Relaxed structures from a DFT study of a free-standing 1.06 nm diameter [0001] nanowire of WC (P-6m2); 24 atoms per repeat

They can include metastable forms, forms that only their symmetry keeps from distorting, and reference structures, such as a clean host or a free molecule. Many lattices were held, and may come from another functional.

A wire (12 C and 12 W atoms), relaxed in PBEsol:
24
Lattice="2.8405 0 0 0 19.9 0 0 -9.95 17.2339" pbc="T F F"
W 0 3.505 4.553
W 0 6.444 4.553
C 1.42 4.975 5.23
C 1.42 2.279 5.345
C 1.42 7.671 5.345
W 0 2.082 6.947
W 0 4.975 6.94
W 0 7.868 6.947
C 1.42 3.535 7.785
C 1.42 6.415 7.785
C 1.42 0.794 7.918
C 1.42 9.156 7.918
W 0 0.72 9.376
W 0 9.23 9.376
W 0 3.523 9.455
W 0 6.427 9.455
C 1.42 2.042 10.31
C 1.42 4.975 10.28
C 1.42 7.908 10.31
W 0 2.19 11.922
W 0 7.76 11.922
W 0 4.975 11.958
C 1.42 3.489 12.588
C 1.42 6.461 12.587

A wire (12 C and 12 W atoms), relaxed in r2SCAN:
24
Lattice="2.8405 0 0 0 19.9 0 0 -9.95 17.2339" pbc="T F F"
W 0 3.491 4.533
W 0 6.459 4.532
C 1.42 4.975 5.196
C 1.42 2.256 5.326
C 1.42 7.694 5.326
W 0 2.063 6.936
W 0 4.975 6.928
W 0 7.887 6.936
C 1.42 3.527 7.781
C 1.42 6.423 7.781
C 1.42 0.766 7.908
C 1.42 9.184 7.908
W 0 0.696 9.374
W 0 9.254 9.374
W 0 3.513 9.462
W 0 6.437 9.462
C 1.42 2.012 10.327
C 1.42 4.975 10.289
C 1.42 7.938 10.327
W 0 2.18 11.945
W 0 7.769 11.945
W 0 4.975 11.979
C 1.42 3.484 12.617
C 1.42 6.466 12.617
